Relaxed structures from a DFT study of the intrinsic stacking fault on (111) in a random fcc Ag0.75Cu0.25 alloy

They can include metastable forms and reference structures, such as a clean host or a free molecule. Learned potentials proposed many of the starting structures, and made any amorphous part.

The alloy (54 Ag and 18 Cu atoms), relaxed in r2SCAN:
72
Lattice="8.4687 -4.8894 0 0 9.7788 0 -1.4115 0.8149 13.8539" pbc="T T T"
Ag 4.208 -0.753 1.126
Ag 7.079 -0.788 1.108
Cu 0.078 1.646 1.126
Cu 2.74 1.669 1.097
Ag 5.528 1.668 1.082
Ag 1.446 3.986 1.128
Ag 1.383 -0.734 1.187
Cu 4.199 4.067 1.191
Ag 6.96 4.117 1.182
Ag 0.034 6.532 1.172
Ag 5.617 6.502 1.25
Ag 2.839 6.542 1.275
Ag 1.432 2.392 3.447
Ag 4.2 2.458 3.387
Ag 7.046 -2.472 3.472
Ag 2.817 -0.148 3.499
Ag 5.631 -0.054 3.459
Ag 7.051 2.443 3.458
Ag 0.072 4.91 3.499
Ag 2.928 4.907 3.52
Cu 5.579 4.962 3.499
Cu 1.505 7.302 3.54
Ag -0.065 9.759 3.461
Cu 4.198 7.259 3.59
Ag 5.579 3.337 5.703
Cu 4.265 5.735 5.72
Cu 2.852 8.026 5.682
Ag 0.085 8.074 5.743
Ag 5.545 -1.701 5.789
Ag 1.409 0.779 5.792
Ag 4.181 0.848 5.768
Ag 7.045 0.771 5.799
Cu 2.845 3.297 5.776
Ag 1.543 5.646 5.817
Ag 7.021 5.721 5.83
Ag 0.113 3.227 5.899
Ag 4.187 4.153 7.997
Ag 2.909 6.531 8.03
Cu 5.692 -3.275 8.054
Ag 7.08 -0.922 8.13
Ag 1.414 -0.8 8.084
Ag 4.234 -0.794 8.071
Ag 5.638 1.673 8.101
Ag 2.708 1.751 8.062
Ag 7.104 4.149 8.11
Ag 0.049 6.42 8.11
Cu 0.012 1.631 8.188
Cu 1.412 4.036 8.197
Ag 4.293 -2.469 10.347
Cu 0.06 0.063 10.336
Cu 1.363 2.469 10.313
Cu 2.753 4.836 10.291
Ag 7.159 -2.532 10.395
Ag 2.785 0.077 10.404
Ag 4.126 2.508 10.402
Ag 7.121 2.461 10.413
Ag 5.629 4.883 10.352
Ag 1.476 7.317 10.391
Ag 5.657 0.055 10.483
Ag 0.066 4.796 10.491
Ag 1.362 0.924 12.636
Ag 7.034 -4.062 12.716
Ag 2.887 -1.551 12.71
Ag 5.728 -1.593 12.744
Cu 4.277 0.825 12.7
Cu 7.065 0.785 12.718
Ag 5.631 3.151 12.697
Ag 2.676 3.3 12.661
Ag 1.361 5.728 12.75
Ag 4.159 5.674 12.675
Ag 0.018 8.186 12.685
Cu -0.051 3.26 12.782

The alloy (54 Ag and 18 Cu atoms), relaxed in r2SCAN:
72
Lattice="8.4687 -4.8894 0 0 9.7788 0 0 -1.6298 13.857" pbc="T T T"
Ag 5.604 -1.587 1.135
Cu 1.45 0.829 1.115
Cu 4.261 0.833 1.084
Ag 6.993 0.83 1.141
Ag 2.867 3.117 1.135
Ag 0.047 3.2 1.077
Ag 7.022 -4.135 1.184
Ag 2.803 -1.542 1.163
Cu 5.657 3.192 1.223
Ag 8.421 3.256 1.197
Ag 4.247 5.571 1.239
Ag 1.431 5.66 1.16
Ag 2.846 0.07 3.443
Ag 8.46 -4.875 3.486
Ag 4.207 -2.584 3.511
Ag 7.01 -2.467 3.457
Ag 8.454 0.032 3.455
Ag 5.608 0.053 3.458
Ag 1.438 2.492 3.459
Ag 4.344 2.513 3.452
Cu 7.003 2.583 3.475
Cu 5.622 4.807 3.521
Cu 2.907 4.851 3.521
Ag 1.376 7.316 3.489
Ag 7.007 0.923 5.723
Cu 5.665 3.295 5.696
Cu 4.258 5.583 5.665
Ag 6.928 -4.135 5.777
Ag 8.444 -1.659 5.784
Ag 2.822 -1.624 5.799
Ag 5.584 -1.579 5.789
Cu 4.259 0.884 5.796
Ag 2.946 3.209 5.773
Ag 8.435 3.304 5.839
Ag 1.505 5.647 5.75
Ag 1.519 0.81 5.903
Ag 5.597 1.725 8.011
Ag 4.297 4.091 8.003
Ag 8.466 -3.361 8.111
Ag 5.627 -3.233 8.073
Ag 7.05 -0.76 8.095
Ag 4.115 -0.68 8.089
Ag 1.449 3.985 8.084
Cu 7.083 4.068 8.051
Ag 0.049 6.615 8.121
Ag 2.82 6.557 8.091
Cu 1.428 -0.793 8.199
Cu 2.821 1.602 8.197
Cu 4.155 2.38 10.305
Ag 5.674 4.847 10.333
Ag 4.188 -2.367 10.435
Ag 0.084 -0.084 10.378
Cu 2.772 0.032 10.36
Ag 5.559 0.061 10.393
Ag 1.446 2.357 10.44
Ag 7.049 2.442 10.367
Ag 0.049 4.907 10.413
Ag 2.865 4.872 10.373
Cu 1.478 7.411 10.362
Ag 7.044 -2.381 10.471
Ag 7.094 -4.026 12.678
Cu 8.452 -1.666 12.717
Cu 5.647 -1.615 12.748
Ag 2.808 -1.54 12.702
Ag 7.035 0.735 12.723
Cu 1.401 0.808 12.694
Ag 4.207 0.788 12.673
Ag 2.766 3.202 12.687
Ag 5.613 3.205 12.686
Ag 1.408 5.706 12.682
Ag 4.256 5.72 12.71
Ag 0.04 8.176 12.723

The alloy (54 Ag and 18 Cu atoms), relaxed in r2SCAN:
72
Lattice="8.4687 -4.8894 0 0 9.7788 0 1.4115 0.8149 13.8607" pbc="T T T"
Ag 8.56 -1.689 1.093
Ag 5.635 -1.599 1.142
Cu 1.451 0.848 1.089
Cu 4.277 0.833 1.051
Ag 7.014 0.784 1.081
Ag 2.9 3.157 1.097
Cu 5.618 3.217 1.147
Ag 8.363 3.314 1.212
Ag 1.403 5.724 1.156
Ag 4.207 5.733 1.226
Ag 6.984 5.672 1.249
Ag 2.79 8.264 1.161
Ag 2.845 1.542 3.364
Ag 5.665 1.69 3.382
Ag 8.435 -3.359 3.474
Ag 4.285 -0.941 3.479
Ag 7.069 -0.888 3.474
Ag 8.492 1.624 3.463
Ag 1.487 4.042 3.476
Ag 4.318 4.11 3.458
Cu 6.966 4.131 3.548
Cu 2.885 6.495 3.475
Ag 1.401 8.926 3.462
Cu 5.675 6.483 3.566
Cu 5.682 -1.737 5.722
Ag 4.259 0.774 5.744
Cu 5.696 3.337 5.732
Ag 8.371 3.337 5.739
Cu 7.003 5.701 5.688
Ag 8.394 -1.719 5.823
Ag 7.01 0.814 5.767
Ag 1.43 5.664 5.754
Ag 4.332 5.683 5.754
Ag 2.842 8.092 5.766
Ag 1.412 0.847 5.866
Ag 2.974 3.22 5.891
Ag 5.524 1.767 8.039
Ag 6.999 4.167 8.019
Ag 5.696 6.529 8.02
Cu 8.493 -3.275 8.079
Ag 4.221 -0.773 8.08
Ag 7.042 -0.8 8.085
Ag 8.467 1.664 8.082
Ag 1.433 3.969 8.112
Ag 2.857 6.433 8.095
Cu 2.841 1.645 8.203
Cu 4.233 4.05 8.195
Ag 1.442 9.055 8.15
Cu 4.182 2.483 10.329
Cu 5.564 4.837 10.309
Ag 7.076 -2.48 10.356
Cu 2.875 0.085 10.368
Ag 5.588 0.096 10.413
Ag 1.491 2.366 10.39
Ag 6.97 2.503 10.367
Ag 2.862 4.809 10.446
Ag 8.443 4.896 10.393
Ag 4.263 7.339 10.381
Ag 1.448 7.35 10.425
Ag 8.456 0.06 10.47
Ag 5.608 3.252 12.63
Ag 5.662 -1.565 12.702
Ag 8.511 -1.56 12.701
Cu 7.046 0.841 12.729
Ag 4.204 0.927 12.686
Ag 8.431 3.197 12.721
Cu 2.814 3.271 12.69
Cu 1.406 5.675 12.714
Ag 4.172 5.684 12.694
Ag 7.012 5.68 12.727
Ag 2.8 8.184 12.691
Ag 1.428 0.87 12.752

The alloy (54 Ag and 18 Cu atoms), relaxed in r2SCAN:
72
Lattice="8.4687 -4.8894 0 0 9.7788 0 -1.4115 0.8149 13.8618" pbc="T T T"
Cu 4.263 0.824 1.064
Ag 7.013 0.788 1.069
Cu 1.464 0.86 1.086
Ag 0.1 3.224 1.054
Ag 2.906 3.158 1.116
Ag 1.394 5.755 1.148
Ag 5.624 -1.597 1.157
Ag 2.784 -1.518 1.159
Cu 5.621 3.22 1.167
Ag 6.977 5.693 1.24
Ag -0.11 8.215 1.19
Ag 4.198 5.721 1.261
Ag 7.08 -0.877 3.444
Ag -0.015 1.598 3.419
Ag 2.854 1.58 3.405
Ag 5.63 1.63 3.357
Ag 1.485 4.109 3.433
Ag 1.374 8.961 3.432
Ag 4.241 -0.975 3.502
Ag 4.348 4.087 3.505
Cu 6.984 4.148 3.485
Ag -0.002 6.548 3.473
Cu 2.911 6.506 3.525
Cu 5.602 6.44 3.595
Ag 5.643 0.015 5.74
Cu 4.239 2.479 5.738
Ag 6.947 2.558 5.712
Cu 5.614 4.933 5.748
Cu 4.291 7.189 5.742
Ag 1.528 7.34 5.74
Ag 6.959 -2.527 5.805
Ag 2.871 0.034 5.771
Ag 1.399 2.468 5.828
Ag 0.024 4.892 5.798
Ag 2.894 4.871 5.757
Ag -0.036 9.791 5.757
Ag 4.269 -0.923 8.039
Ag 5.626 1.626 8.049
Ag 4.255 4.087 8.03
Cu 5.637 6.492 7.994
Ag 7.12 -0.916 8.095
Ag 1.383 -0.764 8.117
Ag 2.771 1.69 8.091
Ag 7.068 4.237 8.094
Ag 2.838 6.434 8.096
Ag 0.005 6.499 8.064
Cu 0.054 1.67 8.179
Cu 1.413 4.007 8.211
Cu 1.368 2.465 10.339
Cu 2.751 4.799 10.338
Ag 7.137 -2.524 10.361
Ag 5.646 0.047 10.444
Cu 0.054 0.088 10.365
Ag 2.791 0.057 10.432
Ag 4.162 2.48 10.401
Ag 7.086 2.476 10.389
Ag 0.048 4.818 10.431
Ag 5.629 4.897 10.393
Ag 1.435 7.325 10.399
Ag 4.255 7.284 10.373
Ag 7.078 -4.003 12.741
Ag 2.836 -1.585 12.727
Ag 5.683 -1.552 12.691
Cu 4.225 0.829 12.735
Cu 7.05 0.797 12.686
Ag 1.387 0.916 12.685
Ag 2.789 3.242 12.655
Ag 5.614 3.201 12.718
Cu 0 3.267 12.671
Ag 1.344 5.672 12.71
Ag 4.188 5.672 12.741
Ag -0.03 8.188 12.672

The alloy (54 Ag and 18 Cu atoms), relaxed in r2SCAN:
72
Lattice="8.4687 -4.8894 0 0 9.7788 0 0 -1.6298 13.856" pbc="T T T"
Ag 5.615 -1.604 1.147
Cu 1.464 0.85 1.119
Cu 4.27 0.818 1.073
Ag 7.019 0.777 1.053
Ag 0.101 3.212 1.067
Ag 2.906 3.15 1.123
Ag 1.4 5.734 1.138
Ag 2.776 -1.536 1.174
Cu 5.631 3.221 1.164
Ag 8.366 3.322 1.19
Ag 6.987 -4.087 1.252
Ag 4.202 5.706 1.257
Ag 5.639 1.626 3.344
Ag 8.46 -3.297 3.448
Ag 7.063 -0.88 3.432
Ag 2.866 1.558 3.417
Ag 1.494 4.094 3.448
Ag 4.232 -0.964 3.491
Ag 1.359 -0.831 3.463
Ag 4.352 4.072 3.506
Cu 6.993 4.145 3.491
Ag 0.007 6.526 3.451
Cu 2.906 6.49 3.519
Cu 5.593 -3.344 3.572
Cu 4.255 -2.558 5.658
Ag 6.966 2.522 5.68
Cu 5.663 4.916 5.712
Ag 1.505 7.282 5.746
Ag 8.417 -4.877 5.815
Ag 6.942 -2.516 5.763
Ag 2.83 -0.032 5.81
Ag 5.584 0.041 5.751
Ag 8.462 -0.034 5.766
Ag 1.511 2.411 5.821
Cu 4.239 2.474 5.778
Ag 2.938 4.843 5.779
Ag 5.618 -1.617 8.042
Ag 5.566 3.314 8.004
Ag 4.309 5.759 7.983
Cu 7.09 -4.088 8.055
Cu 1.367 0.822 8.094
Ag 7.03 0.828 8.061
Ag 4.072 0.942 8.143
Ag 0.031 3.148 8.072
Cu 2.822 3.255 8.068
Ag 8.451 3.296 8.084
Ag 1.439 5.683 8.104
Ag 2.768 -1.564 8.17
Ag 1.533 2.375 10.346
Ag 2.886 4.855 10.331
Ag 5.692 4.885 10.343
Ag 4.173 -2.388 10.443
Ag 7.05 -2.409 10.415
Ag 0.108 0.005 10.358
Cu 2.783 0.019 10.427
Ag 5.553 0.04 10.387
Ag 7.072 2.446 10.409
Cu 4.234 2.458 10.372
Ag 0.034 4.878 10.406
Cu 1.43 7.379 10.42
Ag 7.094 -3.989 12.692
Cu 5.643 -1.618 12.717
Ag 2.809 -1.524 12.72
Cu 1.42 0.846 12.664
Ag 4.222 0.807 12.668
Ag 7.037 0.755 12.711
Cu 0.007 3.222 12.669
Ag 2.759 3.226 12.685
Ag 5.617 3.242 12.737
Ag 1.396 5.737 12.663
Ag 4.242 5.739 12.713
Ag 0.036 8.239 12.742

The alloy (54 Ag and 18 Cu atoms), relaxed in r2SCAN:
72
Lattice="8.4687 -4.8894 0 0 9.7788 0 1.4115 0.8149 13.852" pbc="T T T"
Ag 7.008 0.814 1.017
Ag 0.113 3.21 1.046
Ag 5.605 -1.589 1.123
Cu 1.459 0.845 1.121
Cu 4.263 0.808 1.116
Ag 2.911 3.146 1.136
Ag 1.404 5.717 1.139
Cu 5.645 3.244 1.189
Ag 8.369 3.344 1.179
Ag 2.765 8.221 1.19
Ag 4.204 5.708 1.261
Ag 7.006 5.714 1.262
Ag 5.648 1.632 3.347
Ag 7.067 -0.876 3.395
Ag 2.872 1.564 3.432
Ag 8.474 1.637 3.431
Ag 8.479 -3.284 3.46
Ag 4.238 -0.972 3.489
Ag 1.503 4.094 3.457
Ag 4.361 4.081 3.514
Cu 7.004 4.16 3.498
Cu 2.912 6.485 3.53
Ag 1.352 8.952 3.465
Cu 5.601 6.44 3.572
Ag 6.953 -2.507 5.746
Ag 5.602 0.038 5.734
Ag 8.459 -0.045 5.746
Ag 6.993 2.534 5.682
Cu 5.673 4.929 5.722
Cu 4.259 7.208 5.677
Ag 1.487 7.267 5.731
Ag 2.831 -0.034 5.782
Cu 4.266 2.483 5.763
Ag 2.952 4.834 5.795
Ag 8.437 4.919 5.838
Ag 1.54 2.414 5.868
Ag 5.621 -1.626 8.033
Ag 5.59 3.343 7.986
Ag 4.275 5.702 8.041
Cu 7.062 5.703 8.029
Ag 8.488 -1.734 8.072
Ag 4.124 0.941 8.052
Ag 7.045 0.86 8.055
Ag 8.499 3.344 8.118
Ag 1.425 5.622 8.075
Ag 2.803 8.169 8.066
Cu 1.432 0.831 8.183
Cu 2.829 3.225 8.172
Ag 8.507 -3.328 10.341
Cu 2.797 1.682 10.337
Ag 7.006 4.104 10.334
Cu 1.441 9.075 10.336
Ag 7.044 -0.786 10.395
Ag 4.133 -0.721 10.379
Ag 8.482 1.636 10.449
Ag 5.582 1.68 10.387
Ag 1.523 4.019 10.427
Cu 4.167 3.97 10.351
Ag 2.796 6.529 10.385
Ag 5.625 6.495 10.356
Cu 2.867 3.236 12.617
Ag 5.602 -1.611 12.696
Ag 8.483 -1.539 12.687
Cu 7.056 0.832 12.697
Ag 1.479 0.919 12.673
Ag 5.691 3.235 12.72
Ag 8.476 3.287 12.652
Ag 4.13 5.59 12.651
Cu 1.375 5.671 12.682
Ag 2.756 8.137 12.674
Ag 4.25 0.899 12.758
Ag 7.045 5.72 12.776

The alloy (54 Ag and 18 Cu atoms), relaxed in r2SCAN:
72
Lattice="8.4691 -4.8896 0 0 9.7792 0 -1.4115 0.8149 13.8633" pbc="T T T"
Ag 5.739 -3.264 1.146
Cu 0.095 1.642 1.069
Ag 2.86 6.535 1.149
Ag 7.047 -0.887 1.154
Ag 1.525 -0.711 1.205
Cu 4.202 -0.74 1.187
Cu 2.852 1.614 1.151
Ag 5.561 1.62 1.167
Ag 1.427 3.953 1.154
Ag 4.247 4.009 1.158
Ag 7.133 4.077 1.191
Ag -0.021 6.499 1.183
Cu 2.922 0.078 3.348
Ag 4.238 -2.368 3.416
Ag 5.607 0.064 3.441
Cu 4.235 2.404 3.433
Ag 7.16 -2.485 3.547
Ag 0.055 -0.004 3.482
Ag 1.552 2.368 3.464
Cu 6.987 2.426 3.451
Ag 2.886 4.817 3.53
Ag 5.706 4.849 3.498
Ag 0.011 4.853 3.513
Ag 1.377 7.32 3.485
Ag 2.768 -1.588 5.733
Ag 7.047 0.808 5.747
Ag 4.101 0.885 5.711
Ag 5.564 3.248 5.705
Ag 5.698 -1.64 5.784
Ag 1.319 0.907 5.831
Cu 2.73 3.222 5.831
Ag 4.277 5.722 5.796
Ag -0.1 8.18 5.756
Cu 7.102 -3.973 5.887
Cu 0.043 3.202 5.864
Ag 1.421 5.563 5.858
Cu 2.709 1.696 8.026
Cu 1.394 3.881 7.987
Ag 4.107 4.012 8.042
Ag 7.161 -0.875 8.063
Ag 4.185 -0.788 8.086
Ag 1.33 -0.693 8.119
Ag 5.585 1.611 8.074
Cu 0.005 1.672 8.063
Ag 7.006 4.171 8.1
Ag -0.004 6.515 8.094
Ag 2.802 6.533 8.128
Ag 5.63 6.526 8.166
Ag 1.362 2.421 10.313
Cu 4.283 -2.473 10.439
Ag 7.036 -2.505 10.446
Ag 5.617 -0.092 10.432
Ag 2.783 0.014 10.375
Ag 4.191 2.458 10.398
Ag 7.037 2.528 10.391
Ag 0.032 4.854 10.383
Ag 2.875 4.892 10.392
Cu 5.659 4.926 10.391
Ag 1.434 7.381 10.423
Cu -0.088 9.824 10.361
Ag 4.284 5.74 12.637
Ag 7.089 -4.017 12.711
Cu 5.768 -1.66 12.745
Ag 2.933 -1.598 12.72
Ag 7.075 0.738 12.699
Ag 4.231 0.826 12.747
Ag 1.433 0.923 12.725
Cu 2.71 3.257 12.734
Ag 5.582 3.293 12.685
Ag 1.43 5.629 12.709
Ag 0.014 8.2 12.695
Cu 0.021 3.224 12.791

The alloy (54 Ag and 18 Cu atoms), relaxed in r2SCAN:
72
Lattice="8.4691 -4.8896 0 0 9.7792 0 0 -1.6299 13.859" pbc="T T T"
Ag 2.84 3.045 1.047
Ag 7.063 -4.031 1.117
Ag 0.004 3.191 1.066
Ag 5.616 3.202 1.091
Cu 5.6 -1.579 1.221
Ag 2.905 -1.541 1.178
Cu 4.28 0.748 1.218
Cu 1.443 0.79 1.163
Ag 1.392 5.67 1.181
Ag 4.245 5.756 1.19
Ag 0.042 8.193 1.156
Ag 7.013 0.726 1.287
Cu 4.276 -2.374 3.418
Ag 6.973 -2.318 3.409
Cu 5.588 -0.055 3.419
Ag 1.392 2.428 3.426
Ag 0.07 0.01 3.537
Ag 2.908 0.012 3.517
Cu 8.445 -0.023 3.466
Ag 4.328 2.352 3.473
Ag 7.156 2.421 3.507
Ag 2.809 4.832 3.461
Ag 5.654 4.925 3.463
Ag 1.49 7.31 3.495
Ag 8.467 -1.66 5.722
Ag 5.511 -1.57 5.734
Ag 6.981 0.784 5.69
Ag 4.167 5.734 5.748
Ag 7.091 -4.082 5.796
Ag 2.73 -1.538 5.847
Cu 4.154 0.772 5.844
Ag 2.831 3.09 5.811
Ag 5.683 3.249 5.795
Ag 1.32 5.722 5.756
Cu 1.439 0.753 5.869
Cu 0.042 8.257 5.88
Cu 4.127 -0.75 8.045
Cu 2.81 1.442 7.977
Ag 5.535 1.553 8.042
Ag 5.586 -3.236 8.114
Cu 1.415 -0.769 8.068
Ag 7.014 -0.841 8.069
Ag 0.098 1.571 8.064
Ag 8.428 1.729 8.083
Ag 1.422 4.061 8.069
Ag 4.212 4.069 8.106
Ag 2.748 6.645 8.14
Ag 7.036 4.076 8.162
Ag 2.777 -0.014 10.311
Ag 8.437 -4.937 10.434
Ag 7.024 -2.512 10.441
Ag 4.19 -2.414 10.424
Ag 5.629 0.009 10.407
Ag 1.449 2.426 10.371
Ag 4.293 2.443 10.375
Cu 7.086 2.48 10.381
Ag 2.877 4.928 10.415
Cu 5.696 4.863 10.435
Ag 0.016 4.986 10.37
Cu 1.33 7.399 10.362
Ag 5.711 3.276 12.614
Cu 7.087 -4.067 12.689
Cu 1.389 0.818 12.674
Cu 4.229 0.81 12.662
Ag 7.068 0.837 12.674
Ag 0.017 3.219 12.683
Ag 2.86 3.174 12.717
Ag 4.38 5.719 12.724
Ag 1.492 5.765 12.68
Ag 0.059 8.223 12.698
Ag 5.642 -1.602 12.825
Ag 2.834 -1.45 12.771

The alloy (54 Ag and 18 Cu atoms), relaxed in r2SCAN:
72
Lattice="8.4691 -4.8896 0 0 9.7792 0 1.4115 0.8149 13.8549" pbc="T T T"
Ag 2.781 3.061 1.038
Ag 8.428 -1.712 1.061
Cu 1.409 0.796 1.128
Ag 5.557 3.173 1.123
Ag 7.023 5.711 1.111
Cu 5.651 -1.584 1.186
Ag 2.947 -1.507 1.187
Ag 8.502 3.294 1.177
Ag 1.397 5.714 1.184
Ag 4.218 5.68 1.156
Cu 4.297 0.767 1.258
Ag 7.036 0.827 1.252
Ag 8.491 -3.332 3.437
Cu 4.346 -0.742 3.378
Ag 2.857 1.522 3.422
Ag 1.423 4.044 3.449
Ag 5.618 6.558 3.426
Ag 7.043 -0.782 3.459
Cu 5.608 1.548 3.456
Cu 8.439 1.606 3.473
Ag 4.22 3.95 3.538
Ag 6.985 3.892 3.501
Ag 2.822 6.554 3.476
Ag 1.415 8.947 3.468
Ag 6.997 0.929 5.74
Ag 1.392 5.687 5.735
Ag 8.52 -1.682 5.778
Ag 5.618 -1.61 5.757
Ag 4.206 0.922 5.762
Cu 2.84 3.181 5.849
Cu 5.551 3.217 5.839
Ag 8.5 3.295 5.777
Ag 4.224 5.556 5.829
Ag 7.065 5.663 5.757
Ag 2.848 8.236 5.754
Cu 1.484 0.914 5.851
Cu 2.852 1.686 8.015
Cu 5.55 1.707 8.031
Cu 4.224 3.893 7.973
Ag 8.454 -3.268 8.132
Ag 7.029 -0.784 8.114
Ag 4.199 -0.651 8.133
Ag 8.44 1.618 8.113
Ag 1.515 4.02 8.051
Ag 6.952 4.006 8.05
Ag 2.836 6.539 8.074
Ag 5.633 6.527 8.108
Ag 1.414 9.084 8.118
Ag 4.186 2.431 10.294
Cu 7.114 -2.476 10.427
Ag 5.615 0.037 10.43
Cu 2.763 0.067 10.376
Ag 1.381 2.39 10.41
Ag 7.036 2.465 10.427
Ag 2.848 4.876 10.359
Ag 5.688 4.892 10.365
Cu 8.492 4.929 10.381
Ag 1.429 7.441 10.398
Ag 4.287 7.389 10.414
Ag 8.438 -0.07 10.458
Ag 7.102 5.71 12.605
Ag 5.79 -1.617 12.728
Cu 8.49 -1.634 12.683
Ag 1.457 0.888 12.69
Cu 2.779 3.262 12.655
Cu 5.622 3.266 12.667
Ag 8.468 3.297 12.689
Ag 4.247 5.62 12.696
Ag 1.421 5.669 12.695
Ag 2.907 8.225 12.696
Ag 7.043 0.851 12.838
Ag 4.242 1.006 12.768

The alloy (54 Ag and 18 Cu atoms), relaxed in r2SCAN:
72
Lattice="8.4691 -4.8896 0 0 9.7792 0 -1.4115 0.8149 13.8636" pbc="T T T"
Ag 2.809 3.067 1.039
Ag 7.061 -4.054 1.121
Ag -0.015 3.177 1.07
Ag 5.596 3.18 1.114
Ag 4.244 5.698 1.138
Cu 5.665 -1.584 1.159
Ag 2.958 -1.521 1.172
Cu 1.438 0.8 1.16
Cu 4.311 0.767 1.249
Ag 7.049 0.822 1.236
Ag 1.411 5.699 1.171
Ag 0.065 8.172 1.163
Cu 4.332 -0.754 3.345
Ag 5.632 -3.194 3.414
Ag 7.031 -0.79 3.436
Ag 2.936 1.561 3.435
Cu 5.636 1.585 3.434
Ag 1.454 -0.822 3.458
Ag 0.074 1.586 3.51
Ag 1.407 4.028 3.452
Ag 4.265 3.994 3.474
Ag 7.091 4.011 3.459
Cu -0.053 6.498 3.467
Ag 2.785 6.52 3.47
Ag 4.198 -2.402 5.729
Ag 5.557 0.037 5.673
Ag 6.97 2.438 5.708
Ag 1.311 7.397 5.749
Ag 7.129 -2.514 5.815
Cu 0.017 0.082 5.826
Ag 2.754 0.109 5.798
Cu 4.132 2.421 5.782
Ag 2.782 4.778 5.797
Ag 0.007 4.857 5.758
Ag 5.637 4.878 5.766
Cu 1.409 2.405 5.908
Ag 5.554 1.61 8.047
Cu 0.097 1.676 8.029
Cu 2.721 1.733 7.999
Cu 1.381 3.927 8.028
Ag 7.087 -0.869 8.084
Ag 4.169 -0.813 8.131
Ag 1.349 -0.674 8.105
Ag 4.179 4.004 8.075
Ag 7.075 4.178 8.101
Ag -0.026 6.497 8.073
Ag 2.769 6.491 8.074
Ag 5.596 6.511 8.163
Ag 1.367 2.433 10.321
Ag 7.026 -2.505 10.426
Ag 2.766 0.035 10.422
Cu -0.065 0.058 10.375
Ag 4.211 2.453 10.425
Ag 7.06 2.533 10.379
Ag 0.022 4.867 10.372
Ag 2.878 4.895 10.372
Cu 5.684 4.92 10.393
Cu 4.282 7.304 10.435
Ag 1.457 7.378 10.396
Ag 5.598 -0.07 10.46
Ag 4.3 5.715 12.615
Ag 7.121 -4.002 12.706
Ag 2.97 -1.617 12.71
Cu 5.675 -1.629 12.7
Ag 7.07 0.771 12.695
Cu -0.032 3.261 12.676
Cu 2.813 3.265 12.675
Ag 5.659 3.293 12.683
Ag 1.437 5.618 12.697
Ag 0.089 8.214 12.681
Ag 4.223 0.851 12.833
Ag 1.427 1.004 12.786

The alloy (54 Ag and 18 Cu atoms), relaxed in r2SCAN:
72
Lattice="8.4691 -4.8896 0 0 9.7792 0 0 -1.6299 13.8578" pbc="T T T"
Ag 7.046 -4.059 1.093
Ag 8.437 -1.712 1.082
Ag 2.8 3.053 1.067
Ag 5.592 3.175 1.117
Ag 4.228 5.669 1.128
Cu 5.656 -1.585 1.153
Ag 2.96 -1.545 1.192
Cu 1.423 0.792 1.183
Ag 7.046 0.823 1.224
Ag 1.405 5.68 1.169
Ag 0.073 8.168 1.152
Cu 4.311 0.756 1.276
Ag 5.622 -3.193 3.386
Cu 4.325 -0.757 3.368
Ag 7.012 -0.769 3.432
Cu 5.639 1.589 3.44
Cu 8.424 1.616 3.448
Ag 7.092 4.018 3.434
Ag 1.454 -0.836 3.472
Ag 0.069 1.575 3.494
Ag 2.94 1.551 3.47
Ag 1.407 4.019 3.473
Ag 4.27 3.983 3.494
Ag 2.784 6.494 3.477
Ag 7.117 -2.452 5.743
Ag 4.199 -2.406 5.723
Ag 8.466 0.013 5.727
Ag 5.531 0.088 5.707
Ag 7 2.458 5.684
Ag 5.686 4.902 5.747
Cu 0.059 0.08 5.836
Ag 2.752 0.079 5.821
Cu 1.455 2.382 5.826
Cu 4.159 2.415 5.829
Ag 2.831 4.746 5.841
Ag 1.34 7.364 5.755
Cu 1.44 0.888 8.002
Cu 4.109 0.896 8.027
Cu 2.812 3.064 7.961
Ag 5.562 3.242 8.049
Ag 0.088 3.257 8.024
Ag 7.109 -4.062 8.081
Ag 5.612 -1.553 8.06
Ag 2.789 -1.524 8.13
Ag 6.996 0.863 8.08
Ag 8.465 3.312 8.101
Ag 1.447 5.732 8.109
Ag 4.268 5.701 8.116
Ag 1.394 2.432 10.308
Ag 4.268 2.452 10.311
Ag 8.418 -4.899 10.438
Ag 6.959 -2.481 10.435
Ag 2.758 0.037 10.439
Ag 5.591 0.053 10.411
Ag 8.453 0.094 10.383
Cu 7.098 2.516 10.358
Cu 5.708 4.849 10.403
Ag 2.863 4.854 10.366
Cu 1.331 7.361 10.406
Ag 4.131 -2.448 10.451
Ag 5.691 3.247 12.58
Cu 7.064 -4.071 12.691
Cu 1.35 0.807 12.713
Cu 4.229 0.807 12.705
Ag 7.065 0.842 12.678
Ag 2.83 3.126 12.678
Ag 0.001 3.198 12.677
Ag 1.509 5.744 12.673
Ag 4.372 5.69 12.706
Ag 0.052 8.211 12.688
Ag 5.618 -1.598 12.824
Ag 2.827 -1.456 12.833
